Relaxed point defects in BaSr2Sc2CuLiTe2O5 (I-4m2)

Each is one defect in a periodic cell, named by the atoms that it adds and removes. Nearby atoms may have rearranged, and its site needn't be the most stable one. Unless it was free, the lattice is the bulk crystal's, which may come from another functional.

Te in place of one Ba atom (Ba8Cu9Li9O45Sc18Sr18Te19, charge -4), loosely relaxed in r2SCAN:
126
Lattice="12.5737 0 0 0 12.5737 0 6.2868 6.2868 14.1469" pbc="T T T"
Ba 6.266 2.13 0
Ba 6.269 10.444 0.001
Sc 4.285 4.297 1.9
Sc 8.317 4.25 1.939
Sc 4.283 8.277 1.901
Sc 8.316 8.321 1.939
Sc 12.575 4.199 1.993
Sc 12.576 8.375 1.993
Sc 4.197 12.574 2.002
Sc 8.377 12.573 2
Sc 12.571 12.574 1.997
O 2.094 12.573 2.247
O 6.291 12.574 2.248
O 4.205 2.089 2.301
O 8.388 2.088 2.289
O 12.574 2.097 2.274
O 2.088 4.207 2.26
O 10.482 4.186 2.279
O 12.565 6.287 2.262
O 2.086 8.368 2.262
O 10.482 8.388 2.276
O 4.203 10.486 2.298
O 8.389 10.484 2.287
O 12.574 10.477 2.273
O 10.48 12.574 2.263
O 8.504 6.287 2.429
O 6.297 8.514 2.449
O 6.297 4.053 2.454
O 4.064 6.288 2.546
Sr 6.294 6.287 3.638
Sr 2.14 2.139 3.693
Sr 10.45 2.123 3.713
Sr 2.138 10.437 3.694
Sr 10.452 10.452 3.712
Sr 6.28 2.075 3.779
Sr 2.065 6.287 3.782
Sr 10.496 6.288 3.756
Sr 6.28 10.497 3.772
Te 12.572 4.185 5.44
Te 12.572 8.392 5.445
Te 4.179 12.574 5.448
Te 8.387 12.575 5.447
Te 12.584 12.575 5.383
Te 4.196 4.201 5.488
Te 8.378 4.202 5.466
Te 4.196 8.377 5.487
Te 8.38 8.374 5.47
Cu 12.572 10.494 7.045
Li 10.502 12.574 7.044
Cu 12.572 14.656 7.042
Li 6.29 4.215 7.091
Li 10.471 4.189 7.063
Li 14.672 4.187 7.072
Cu 4.207 6.289 7.101
Cu 8.368 6.287 7.087
Cu 12.57 6.288 7.068
Li 6.289 8.361 7.09
Li 10.471 8.387 7.065
Li 14.673 8.39 7.072
Cu 4.174 10.463 7.069
Cu 8.394 10.465 7.064
Li 6.282 12.576 7.069
Li 14.65 12.574 7.05
Cu 4.175 14.685 7.071
Cu 8.394 14.684 7.066
Te 10.465 6.29 8.688
Te 14.674 6.289 8.699
Te 6.286 10.469 8.688
Te 10.482 10.477 8.657
Te 14.661 10.483 8.668
Te 6.287 14.681 8.69
Te 10.487 14.669 8.652
Te 14.66 14.664 8.666
Te 6.293 6.287 8.756
Sr 8.424 8.425 10.441
Sr 12.565 8.359 10.369
Sr 16.739 8.413 10.428
Sr 8.349 12.575 10.352
Sr 16.779 12.576 10.367
Sr 8.424 16.724 10.44
Sr 16.738 16.734 10.427
Sr 12.567 16.788 10.368
Sr 12.577 12.579 10.495
O 10.337 12.574 11.617
O 12.584 10.359 11.654
O 14.794 12.576 11.729
O 12.584 14.796 11.662
O 16.766 10.479 11.84
O 16.767 14.672 11.843
O 8.382 6.288 11.872
O 12.579 6.287 11.876
O 16.764 6.287 11.851
O 6.286 8.382 11.884
O 10.489 8.377 11.856
O 14.672 8.377 11.868
O 8.373 10.49 11.857
O 6.272 12.575 11.891
O 8.374 14.662 11.858
O 6.286 16.767 11.882
O 10.489 16.772 11.857
O 14.673 16.773 11.868
Sc 6.282 6.288 12.138
Sc 10.487 6.289 12.141
Sc 14.662 6.289 12.144
Sc 6.287 10.486 12.135
Sc 6.288 14.665 12.134
Sc 14.597 10.541 12.199
Sc 10.574 10.586 12.242
Sc 10.572 14.565 12.237
Sc 14.601 14.612 12.197
O 10.503 6.287 14.144
O 14.664 6.287 14.145
O 18.834 6.287 14.142
Ba 8.363 8.365 14.145
Ba 16.759 8.384 14.14
O 10.192 10.136 14.144
O 14.91 10.256 14.142
O 18.848 10.495 14.138
Ba 8.393 12.573 14.135
Te 12.371 12.57 14.128
Ba 16.713 12.572 14.144
O 18.849 14.653 14.138
O 14.908 14.89 14.142
O 10.192 15.006 14.142
Ba 8.363 16.784 14.143
Ba 16.759 16.766 14.138

Te in place of one Ba atom (Ba8Cu9Li9O45Sc18Sr18Te19, charge -1, atomic moments summing to 0.7 μB), relaxed in r2SCAN:
126
Lattice="12.5737 0 0 0 12.5737 0 6.2868 6.2868 14.1469" pbc="T T T"
O 4.197 0.007 0.008
O 8.393 0.001 0.002
Ba 6.312 2.106 0.035
Ba 10.462 2.112 0.003
Ba 2.097 6.291 0.018
Ba 2.077 10.498 0.044
Ba 6.313 10.469 0.033
O 12.546 12.556 0.005
Ba 2.034 2.04 0.051
Sc 4.207 4.213 1.937
Sc 8.353 4.214 1.965
Sc 12.572 4.202 1.996
Sc 4.201 8.364 1.983
Sc 8.354 8.361 1.955
Sc 12.568 8.376 1.997
Sc 4.193 12.581 2.02
Sc 8.385 12.574 2.009
Sc 12.55 12.567 2.012
O 12.568 2.097 2.25
O 10.475 4.195 2.249
O 2.082 8.399 2.249
O 2.082 12.573 2.232
O 6.289 12.573 2.237
O 4.185 2.09 2.329
O 8.384 2.094 2.264
O 6.28 4.118 2.305
O 2.084 4.186 2.265
O 8.415 6.287 2.283
O 12.568 6.289 2.267
O 6.278 8.437 2.287
O 10.474 8.377 2.25
O 4.181 10.486 2.307
O 8.377 10.48 2.274
O 12.567 10.476 2.264
O 10.471 12.573 2.27
O 4.082 6.294 2.406
Sr 6.269 6.281 3.629
Sr 2.103 2.117 3.738
Sr 10.465 2.115 3.72
Sr 10.471 6.288 3.733
Sr 2.096 10.47 3.738
Sr 6.283 10.478 3.747
Sr 10.46 10.459 3.721
Sr 6.279 2.099 3.751
Sr 2.073 6.284 3.763
Te 4.194 4.2 5.447
Te 8.38 4.195 5.446
Te 12.557 4.186 5.447
Te 4.194 8.382 5.441
Te 8.379 8.382 5.449
Te 12.56 8.392 5.446
Te 4.185 12.573 5.432
Te 8.383 12.576 5.445
Te 12.569 12.579 5.423
Cu 4.179 14.68 7.049
Li 6.283 4.209 7.065
Li 10.467 4.177 7.084
Li 14.672 4.197 7.062
Cu 4.198 6.29 7.064
Cu 8.375 6.289 7.073
Cu 12.573 6.291 7.069
Li 6.281 8.366 7.065
Li 10.47 8.405 7.086
Li 14.672 8.391 7.061
Cu 4.181 10.473 7.05
Cu 8.395 10.479 7.08
Cu 12.569 10.491 7.073
Li 6.277 12.578 7.061
Li 10.486 12.577 7.062
Li 14.664 12.576 7.061
Cu 8.399 14.675 7.081
Cu 12.569 14.664 7.076
Te 6.282 6.287 8.719
Te 10.474 6.29 8.696
Te 14.683 6.298 8.695
Te 6.282 10.471 8.691
Te 10.487 10.512 8.737
Te 14.671 10.48 8.693
Te 10.483 14.645 8.735
Te 6.286 14.682 8.692
Te 14.676 14.675 8.681
Sr 8.311 12.578 10.33
Sr 8.37 8.373 10.395
Sr 12.601 8.359 10.382
Sr 16.764 8.388 10.417
Sr 16.787 12.582 10.374
Sr 8.375 16.772 10.403
Sr 12.605 16.818 10.359
Sr 16.757 16.756 10.415
Sr 12.643 12.582 10.451
O 12.569 14.796 11.694
O 10.47 8.346 11.801
O 12.566 10.403 11.813
O 8.423 10.553 11.8
O 14.783 12.573 11.751
O 8.439 14.596 11.826
O 10.464 16.801 11.849
O 8.379 6.286 11.885
O 12.579 6.295 11.89
O 16.777 6.287 11.87
O 6.31 8.39 11.905
O 14.687 8.384 11.882
O 16.788 10.468 11.869
O 6.297 12.575 11.865
O 16.782 14.683 11.871
O 6.314 16.753 11.895
O 14.688 16.774 11.88
Sc 14.675 6.288 12.147
Sc 6.292 10.487 12.138
Sc 6.288 14.662 12.137
Sc 6.286 6.282 12.151
Sc 10.478 6.291 12.155
Sc 10.466 10.34 12.185
Sc 14.664 10.506 12.156
Sc 14.631 14.645 12.161
Sc 10.512 14.792 12.154
O 10.734 12.568 12.319
Te 12.174 12.535 13.826
O 10.244 10.11 14.13
O 14.788 10.378 14.133
O 6.31 10.506 14.135
Ba 16.709 12.581 14.127
O 6.312 14.648 14.135
O 14.809 14.814 14.133
O 10.361 14.898 14.138
Ba 16.75 16.751 14.141

Te in place of one Ba atom (Ba8Cu9Li9O45Sc18Sr18Te19, charge -3, atomic moments summing to 0.7 μB), relaxed in r2SCAN:
126
Lattice="12.5737 0 0 0 12.5737 0 6.2868 6.2868 14.1469" pbc="T T T"
O 8.375 0.001 -0.001
Ba 2.069 2.074 -0.001
Ba 6.281 2.134 0.002
O 8.62 3.968 0.009
Te 6.2 6.279 0.002
O 8.627 8.615 0.001
Ba 6.281 10.439 -0.001
Ba 2.077 10.494 0.002
Sc 4.241 4.253 1.92
Sc 4.26 8.306 1.914
Sc 8.343 8.352 1.95
Sc 8.358 4.213 1.961
Sc 12.578 4.199 1.995
Sc 12.578 8.373 1.992
Sc 4.2 12.572 1.996
Sc 8.377 12.572 2.002
Sc 12.571 12.572 2.001
O 2.096 12.571 2.238
O 6.289 12.575 2.245
O 4.198 2.092 2.299
O 8.39 2.085 2.302
O 12.579 2.094 2.263
O 2.09 4.198 2.268
O 10.488 4.187 2.288
O 12.566 6.286 2.262
O 2.095 8.372 2.257
O 10.484 8.383 2.282
O 4.199 10.479 2.286
O 8.387 10.487 2.296
O 12.579 10.476 2.263
O 10.481 12.571 2.254
O 6.296 4.094 2.38
O 8.465 6.284 2.368
O 6.296 8.491 2.418
O 4.085 6.283 2.483
Sr 2.127 2.123 3.706
Sr 10.468 2.11 3.717
Sr 6.289 6.287 3.665
Sr 10.485 6.291 3.747
Sr 2.131 10.444 3.703
Sr 10.464 10.457 3.716
Sr 6.279 2.088 3.758
Sr 2.076 6.29 3.768
Sr 6.28 10.492 3.765
Te 12.571 4.188 5.438
Te 12.573 8.387 5.441
Te 4.183 12.573 5.44
Te 8.386 12.576 5.44
Te 12.584 12.572 5.396
Te 4.196 4.199 5.472
Te 8.378 4.2 5.459
Te 4.196 8.379 5.471
Te 8.382 8.377 5.464
Li 10.497 12.576 7.049
Cu 12.571 14.659 7.048
Li 6.286 4.206 7.086
Li 10.473 4.187 7.068
Li 14.67 4.187 7.07
Cu 4.197 6.29 7.087
Cu 8.369 6.289 7.085
Cu 12.572 6.288 7.067
Li 6.287 8.371 7.084
Li 10.474 8.39 7.07
Li 14.673 8.39 7.071
Cu 4.178 10.467 7.072
Cu 8.392 10.474 7.068
Cu 12.572 10.489 7.054
Li 6.283 12.574 7.069
Li 14.656 12.573 7.055
Cu 4.18 14.681 7.073
Cu 8.391 14.678 7.071
Te 6.281 6.29 8.737
Te 10.471 6.287 8.692
Te 14.67 6.289 8.701
Te 6.287 10.474 8.699
Te 10.48 10.488 8.674
Te 14.658 10.485 8.676
Te 6.288 14.674 8.699
Te 10.486 14.664 8.678
Te 14.655 14.663 8.675
Sr 8.399 8.406 10.424
Sr 12.575 8.365 10.371
Sr 16.733 8.411 10.427
Sr 8.379 12.572 10.382
Sr 16.775 12.572 10.372
Sr 16.734 16.744 10.425
Sr 8.391 16.756 10.419
Sr 12.577 16.78 10.38
Sr 12.569 12.575 10.492
O 12.568 10.371 11.692
O 14.779 12.578 11.728
O 12.565 14.771 11.737
O 10.478 8.371 11.843
O 8.376 10.483 11.836
O 16.765 10.481 11.849
O 10.388 12.581 11.79
O 8.369 14.675 11.826
O 16.768 14.671 11.842
O 10.471 16.783 11.834
O 8.374 6.292 11.876
O 12.573 6.286 11.875
O 16.76 6.29 11.865
O 6.279 8.383 11.892
O 14.665 8.381 11.876
O 6.289 12.575 11.889
O 6.277 16.768 11.888
O 14.666 16.769 11.868
Sc 6.277 6.288 12.137
Sc 10.481 6.291 12.136
Sc 14.658 6.289 12.144
Sc 6.282 10.486 12.135
Sc 6.28 14.666 12.133
Sc 10.52 10.503 12.2
Sc 14.607 10.536 12.203
Sc 14.621 14.622 12.199
Sc 10.498 14.662 12.178
O 10.493 6.287 14.139
O 18.843 6.286 14.142
Ba 16.765 8.379 14.136
O 10.205 10.174 14.133
O 6.282 10.493 14.139
Ba 8.405 12.573 14.134
Ba 16.715 12.574 14.138
O 6.284 14.656 14.136
O 10.221 14.953 14.119
Ba 16.768 16.772 14.139

Te in place of one Sr atom (Ba9Cu9Li9O45Sc18Sr17Te19, charge +2), loosely relaxed in r2SCAN:
126
Lattice="12.5737 0 0 0 12.5737 0 6.2868 6.2868 14.1469" pbc="T T T"
Ba 2.069 2.071 0.046
Ba 10.5 2.07 0.048
Ba 2.068 10.495 0.045
Ba 10.502 10.495 0.048
Ba 6.285 2.038 0.086
Ba 2.043 6.281 0.08
Ba 10.526 6.283 0.089
Ba 6.285 10.525 0.088
Ba 6.286 6.284 0.209
Sc 4.185 4.182 2.001
Sc 8.385 4.182 2
Sc 12.571 4.179 2.01
Sc 4.186 8.382 2.001
Sc 8.384 8.382 2
Sc 12.571 8.384 2.011
Sc 4.182 12.57 2.011
Sc 8.387 12.57 2.009
Sc 12.571 12.57 2.014
O 4.192 2.093 2.245
O 8.379 2.093 2.246
O 12.571 2.09 2.25
O 2.095 4.191 2.225
O 6.285 4.197 2.237
O 10.475 4.188 2.226
O 12.574 6.282 2.238
O 2.095 8.376 2.221
O 6.285 8.37 2.238
O 10.474 8.376 2.224
O 4.192 10.473 2.244
O 8.377 10.473 2.246
O 12.572 10.475 2.249
O 2.093 12.568 2.225
O 6.285 12.569 2.226
O 10.477 12.568 2.227
O 4.201 6.283 2.258
O 8.369 6.282 2.259
Sr 2.097 2.094 3.751
Sr 6.285 2.099 3.755
Sr 10.471 2.094 3.755
Sr 2.104 6.284 3.755
Sr 6.284 6.284 3.799
Sr 10.466 6.282 3.752
Sr 2.098 10.47 3.754
Sr 6.283 10.466 3.759
Sr 10.47 10.47 3.755
Te 4.19 4.185 5.429
Te 8.383 4.183 5.428
Te 12.571 4.186 5.43
Te 4.188 8.379 5.427
Te 8.385 8.38 5.43
Te 12.57 8.376 5.433
Te 4.184 12.568 5.438
Te 8.389 12.572 5.445
Te 12.572 12.573 5.427
Li 6.284 4.185 7.061
Li 10.474 4.171 7.07
Li 14.669 4.172 7.07
Cu 4.189 6.282 7.051
Cu 8.376 6.282 7.051
Cu 12.57 6.282 7.064
Li 6.283 8.379 7.06
Li 10.474 8.393 7.071
Li 14.669 8.393 7.071
Cu 4.167 10.468 7.08
Cu 8.402 10.469 7.085
Cu 12.571 10.47 7.067
Li 6.283 12.57 7.06
Li 10.502 12.57 7.089
Li 14.643 12.569 7.088
Cu 4.167 14.671 7.082
Cu 8.402 14.672 7.085
Cu 12.57 14.671 7.067
Te 6.284 6.281 8.701
Te 10.471 6.285 8.7
Te 14.67 6.282 8.702
Te 6.284 10.475 8.707
Te 10.484 10.48 8.72
Te 14.657 10.475 8.719
Te 6.287 14.664 8.711
Te 10.482 14.656 8.721
Te 14.66 14.662 8.721
Sr 12.57 8.368 10.322
Sr 8.367 12.569 10.321
Sr 16.775 12.57 10.318
Sr 12.57 16.776 10.318
Sr 8.367 8.369 10.378
Sr 16.776 8.369 10.376
Sr 8.369 16.769 10.377
Sr 16.776 16.77 10.377
Te 12.574 12.566 10.811
O 12.571 10.726 11.716
O 12.57 14.41 11.714
O 12.571 6.282 11.841
O 10.767 12.569 11.756
O 14.379 12.569 11.76
O 8.397 6.282 11.879
O 16.745 6.282 11.882
O 6.282 8.395 11.9
O 10.537 8.404 11.907
O 14.604 8.404 11.906
O 8.412 10.539 11.883
O 16.731 10.54 11.888
O 6.281 12.57 11.864
O 8.41 14.6 11.885
O 16.73 14.6 11.889
O 6.283 16.743 11.899
O 10.539 16.732 11.908
O 14.602 16.731 11.907
Sc 6.285 6.283 12.134
Sc 10.496 6.282 12.142
Sc 14.645 6.281 12.141
Sc 10.422 10.414 12.135
Sc 14.718 10.414 12.133
Sc 6.286 10.495 12.141
Sc 6.284 14.645 12.143
Sc 10.421 14.722 12.135
Sc 14.718 14.722 12.136
O 6.284 10.486 14.139
O 10.512 10.509 14.118
O 14.63 10.509 14.117
O 10.51 14.631 14.118
O 14.631 14.632 14.118
O 6.285 14.652 14.14
O 6.284 18.856 14.139
O 10.489 18.854 14.14
O 14.655 18.855 14.139

Te in place of one Sr atom (Ba9Cu9Li9O45Sc18Sr17Te19, charge -2), loosely relaxed in r2SCAN:
126
Lattice="12.5737 0 0 0 12.5737 0 6.2868 6.2868 14.1469" pbc="T T T"
O 12.586 0.02 0.035
Ba 2.121 2.095 0.008
O 0.02 4.149 0.031
O 4.125 4.113 0.008
O 8.435 4.109 0.008
Ba 2.125 6.266 0.005
Ba 10.45 6.281 0.023
O 0.045 8.363 0.048
O 4.04 8.442 0.026
O 8.489 8.443 0.019
Ba 2.097 10.472 0.017
Ba 6.283 10.453 0.017
Ba 10.474 10.451 0.022
O 4.175 12.566 0.014
O 8.382 12.553 0.007
Sc 4.186 4.181 1.995
Sc 8.377 4.18 1.992
Sc 12.57 4.168 2.028
Sc 4.169 8.372 1.995
Sc 8.385 8.373 1.986
Sc 12.58 8.361 2.036
Sc 4.189 12.557 2.02
Sc 8.375 12.556 2.009
Sc 12.567 12.567 2.035
O 6.28 4.17 2.214
O 4.163 6.279 2.244
O 8.397 6.282 2.234
O 6.279 8.384 2.211
O 10.469 12.558 2.245
O 4.179 2.079 2.292
O 8.381 2.078 2.283
O 12.567 2.083 2.319
O 2.087 4.17 2.287
O 10.477 4.176 2.268
O 12.572 6.266 2.319
O 2.085 8.368 2.324
O 10.485 8.366 2.281
O 4.177 10.463 2.278
O 8.384 10.462 2.276
O 12.57 10.458 2.265
O 2.092 12.561 2.266
O 6.281 12.558 2.255
Sr 6.279 6.294 3.648
Sr 6.283 2.078 3.71
Sr 10.456 2.081 3.746
Sr 2.085 6.277 3.749
Sr 10.476 6.281 3.739
Sr 6.279 10.45 3.721
Sr 2.082 10.458 3.746
Sr 10.474 10.453 3.733
Sr 2.095 2.074 3.757
Te 8.343 4.258 5.339
Te 4.197 4.253 5.36
Te 4.193 8.358 5.441
Te 8.375 8.375 5.443
Te 4.174 12.467 5.378
Te 8.357 12.489 5.378
Te 12.539 12.507 5.369
Te 12.57 4.194 5.462
Te 12.569 8.364 5.461
Cu 4.543 14.651 6.624
Cu 8.119 14.674 6.733
Cu 12.162 14.659 6.837
Li 6.285 4.249 7.035
Li 10.391 4.221 7.042
Li 14.686 4.027 7.13
Cu 4.181 6.278 7.09
Cu 8.377 6.298 7.08
Cu 12.568 6.28 7.091
Li 6.282 8.387 7.078
Li 10.47 8.414 7.11
Li 14.681 8.363 7.115
Cu 4.17 10.418 7.13
Cu 8.425 10.438 7.145
Cu 12.586 10.451 7.119
Li 6.276 12.516 7.053
Li 10.451 12.534 7.093
Li 14.567 12.62 7.172
Te 6.298 14.693 8.621
Te 9.951 14.692 8.553
Te 14.664 6.211 8.706
Te 6.284 6.288 8.713
Te 10.471 6.281 8.705
Te 6.294 10.471 8.722
Te 14.688 10.454 8.742
Te 15.562 14.618 8.678
Te 10.509 10.501 8.76
Te 12.865 13.871 9.133
Sr 8.4 8.384 10.411
Sr 12.58 8.401 10.428
Sr 16.758 8.372 10.419
Sr 16.825 12.495 10.545
Sr 8.389 12.558 10.463
Sr 8.361 16.778 10.45
Sr 12.537 16.763 10.466
Sr 16.828 16.802 10.513
O 14.69 16.761 11.848
O 8.379 6.298 11.901
O 12.572 6.293 11.899
O 16.779 6.301 11.925
O 6.302 8.367 11.901
O 10.464 8.364 11.882
O 14.685 8.354 11.88
O 8.379 10.436 11.876
O 16.791 10.41 11.915
O 8.363 14.688 11.871
O 10.448 16.772 11.869
O 6.314 12.554 11.951
O 16.812 14.686 11.976
O 6.307 16.773 11.96
O 12.578 10.344 12.107
Sc 10.512 10.5 12.136
Sc 14.638 10.492 12.141
O 10.349 12.574 12.123
O 14.819 12.563 12.142
Sc 6.301 6.305 12.195
Sc 10.473 6.289 12.159
Sc 14.667 6.278 12.153
Sc 6.309 10.44 12.182
Sc 10.494 14.641 12.178
Sc 14.644 14.636 12.16
Sc 6.302 14.66 12.207
O 12.562 14.818 12.303
Ba 12.573 12.562 13.943
Ba 12.571 8.398 14.127
Ba 16.743 8.384 14.14

Te in place of one Sr atom (Ba9Cu9Li9O45Sc18Sr17Te19, charge -4), relaxed in r2SCAN:
126
Lattice="12.5737 0 0 0 12.5737 0 6.2868 6.2868 14.1469" pbc="T T T"
O 3.938 4.111 0.049
Ba 2.082 6.277 0.027
Ba 10.486 6.277 0.025
O 4.093 8.565 0.024
O 8.476 8.566 0.024
Ba 6.284 2.011 0.084
O 8.632 4.11 0.051
Sc 4.164 4.174 1.978
Sc 8.406 4.172 1.979
Sc 12.572 4.176 2.003
Sc 4.177 8.399 1.992
Sc 8.392 8.399 1.992
Sc 12.572 8.393 1.997
Sc 4.174 12.567 2.006
Sc 8.395 12.567 2.006
Sc 12.572 12.572 1.978
O 6.285 4.158 2.204
O 4.166 6.285 2.208
O 8.407 6.285 2.208
O 6.284 8.403 2.183
O 4.18 2.076 2.299
O 8.39 2.076 2.3
O 12.573 2.084 2.266
O 2.068 4.173 2.328
O 10.502 4.174 2.326
O 12.57 6.281 2.278
O 2.08 8.391 2.271
O 10.489 8.391 2.271
O 4.175 10.492 2.32
O 8.393 10.493 2.32
O 12.572 10.484 2.275
O 2.086 12.564 2.253
O 6.285 12.559 2.276
O 10.483 12.563 2.253
Sr 6.286 6.255 3.605
Sr 2.082 2.079 3.739
Sr 6.284 2.087 3.736
Sr 10.488 2.08 3.737
Sr 2.08 6.273 3.719
Sr 10.489 6.274 3.72
Sr 6.284 10.49 3.734
Sr 2.087 10.48 3.757
Sr 10.483 10.48 3.755
Te 4.253 8.279 5.299
Te 8.318 8.281 5.3
Te 4.202 4.19 5.41
Te 8.365 4.192 5.405
Te 12.571 4.166 5.449
Te 12.571 8.348 5.378
Te 4.186 12.604 5.416
Te 8.383 12.605 5.412
Te 12.571 12.572 5.444
Li 10.409 8.282 6.929
Li 14.734 8.28 6.928
Cu 4.275 10.376 6.857
Cu 8.293 10.38 6.857
Cu 12.569 6.276 7.047
Li 6.284 8.381 7.032
Li 6.285 12.586 7.048
Li 6.284 4.175 7.065
Li 10.451 4.169 7.074
Li 14.688 4.167 7.076
Cu 4.181 6.262 7.059
Cu 8.383 6.263 7.057
Cu 12.572 10.429 7.113
Li 10.52 12.568 7.145
Li 14.622 12.567 7.145
Cu 4.168 14.703 7.109
Cu 8.401 14.703 7.105
Cu 12.572 14.66 7.14
Te 10.288 10.338 8.443
Te 14.854 10.337 8.443
Te 6.285 10.496 8.647
Te 6.283 6.295 8.681
Te 10.486 6.286 8.679
Te 14.651 6.286 8.68
Te 6.287 14.657 8.707
Te 10.457 14.685 8.715
Te 14.684 14.681 8.719
Sr 8.402 8.432 10.379
Sr 16.741 8.431 10.377
Sr 12.573 8.535 10.386
Te 12.57 11.976 10.362
Sr 8.463 12.555 10.449
Sr 12.572 16.737 10.444
Sr 8.395 16.776 10.392
Sr 16.747 16.777 10.39
Sr 16.684 12.554 10.451
O 10.464 8.411 11.822
O 14.68 8.41 11.824
O 8.363 10.46 11.824
O 16.781 10.459 11.825
O 8.358 14.747 11.833
O 16.784 14.748 11.83
O 8.377 6.32 11.857
O 12.572 6.307 11.853
O 16.766 6.32 11.856
O 6.284 8.391 11.881
O 6.286 12.591 11.876
O 6.283 16.799 11.875
O 10.442 16.815 11.856
O 14.7 16.815 11.856
Sc 6.284 6.309 12.119
Sc 10.486 6.324 12.115
Sc 14.658 6.324 12.115
Sc 6.285 10.495 12.117
Sc 6.284 14.683 12.116
Sc 10.592 10.563 12.18
Sc 14.553 10.562 12.181
Sc 10.497 14.648 12.166
Sc 14.646 14.648 12.166
O 12.572 14.907 12.212
O 10.163 12.636 12.369
O 14.98 12.636 12.368
O 12.572 10.198 12.735
Ba 12.57 12.61 14.002
O 6.284 6.285 14.127
O 10.455 6.293 14.139
O 14.688 6.292 14.14
Ba 8.396 8.42 14.059
Ba 16.747 8.42 14.062
O 6.284 10.462 14.143
O 6.284 14.711 14.137
Ba 12.572 16.747 14.143
Ba 8.389 16.768 14.088
Ba 16.754 16.768 14.087

Te in place of one Sr atom (Ba9Cu9Li9O45Sc18Sr17Te19, charge +1, atomic moments summing to 0.7 μB), loosely relaxed in r2SCAN:
126
Lattice="12.5737 0 0 0 12.5737 0 6.2868 6.2868 14.1469" pbc="T T T"
Ba 2.07 2.069 0.021
Ba 6.285 2.061 0.034
Ba 10.5 2.07 0.022
Ba 2.062 6.283 0.033
Ba 10.508 6.283 0.033
Ba 2.07 10.496 0.022
Ba 6.284 10.504 0.035
Ba 10.499 10.495 0.022
Ba 6.285 6.283 0.256
Sc 4.181 4.177 2
Sc 8.389 4.177 1.999
Sc 12.572 4.183 2.003
Sc 4.181 8.388 2
Sc 8.389 8.387 1.999
Sc 12.572 8.383 2.002
Sc 4.184 12.57 2.003
Sc 8.385 12.569 2.003
Sc 12.572 12.569 2.011
O 4.19 2.091 2.248
O 8.38 2.091 2.247
O 12.573 2.091 2.249
O 2.094 4.188 2.227
O 6.285 4.186 2.233
O 10.476 4.188 2.226
O 12.572 6.283 2.232
O 2.094 8.377 2.226
O 6.285 8.378 2.233
O 10.475 8.375 2.224
O 4.191 10.475 2.249
O 8.378 10.474 2.247
O 12.572 10.474 2.25
O 2.094 12.569 2.23
O 6.285 12.57 2.219
O 10.476 12.569 2.229
O 4.193 6.283 2.253
O 8.379 6.282 2.251
Sr 2.093 2.089 3.746
Sr 6.285 2.083 3.744
Sr 10.478 2.09 3.745
Sr 2.09 6.283 3.738
Sr 10.479 6.283 3.742
Sr 2.092 10.476 3.746
Sr 6.284 10.482 3.745
Sr 10.476 10.475 3.744
Sr 6.285 6.282 3.782
Te 4.187 4.181 5.418
Te 8.383 4.182 5.418
Te 12.573 4.188 5.42
Te 4.185 8.382 5.42
Te 8.384 8.383 5.421
Te 12.573 8.377 5.418
Te 4.179 12.568 5.435
Te 8.391 12.569 5.437
Te 12.572 12.571 5.428
Cu 4.187 6.28 7.045
Cu 8.38 6.281 7.045
Li 6.285 4.178 7.056
Li 10.473 4.167 7.068
Li 14.67 4.167 7.07
Cu 12.571 6.283 7.058
Li 6.284 8.385 7.054
Li 10.474 8.398 7.07
Li 14.669 8.397 7.071
Cu 4.159 10.465 7.091
Cu 8.409 10.465 7.093
Cu 12.57 10.469 7.081
Li 6.284 12.57 7.06
Li 10.508 12.57 7.107
Li 14.635 12.57 7.106
Cu 4.159 14.675 7.091
Cu 8.408 14.675 7.091
Cu 12.57 14.672 7.08
Te 6.285 6.283 8.686
Te 10.469 6.281 8.694
Te 14.675 6.283 8.695
Te 6.283 10.47 8.703
Te 10.483 10.473 8.723
Te 14.659 10.472 8.723
Te 6.284 14.667 8.707
Te 10.481 14.667 8.723
Te 14.659 14.665 8.724
Sr 12.571 8.365 10.337
Sr 8.373 12.569 10.336
Sr 16.769 12.569 10.34
Sr 12.572 16.773 10.337
Sr 8.369 8.367 10.378
Sr 16.773 8.366 10.374
Sr 8.37 16.771 10.377
Sr 16.772 16.772 10.375
Te 12.572 12.569 11.056
O 12.572 10.541 11.766
O 10.547 12.569 11.787
O 14.593 12.569 11.788
O 12.572 14.598 11.767
O 8.386 6.282 11.876
O 12.571 6.283 11.857
O 16.756 6.282 11.875
O 6.282 8.382 11.895
O 10.496 8.384 11.9
O 14.645 8.383 11.9
O 8.387 10.494 11.88
O 16.754 10.493 11.88
O 6.284 12.569 11.882
O 8.388 14.645 11.881
O 16.754 14.645 11.881
O 6.283 16.755 11.896
O 10.497 16.753 11.9
O 14.644 16.754 11.9
Sc 6.284 6.282 12.137
Sc 10.482 6.283 12.138
Sc 14.66 6.282 12.139
Sc 10.412 10.41 12.132
Sc 14.73 10.408 12.132
Sc 6.284 10.48 12.137
Sc 6.284 14.658 12.137
Sc 10.412 14.729 12.133
Sc 14.729 14.73 12.133
O 14.662 6.282 14.14
O 6.285 10.477 14.139
O 10.489 10.487 14.124
O 14.653 10.486 14.124
O 6.285 14.662 14.138
O 10.488 14.652 14.124
O 14.654 14.653 14.124
O 6.284 18.856 14.142
O 10.482 18.856 14.139
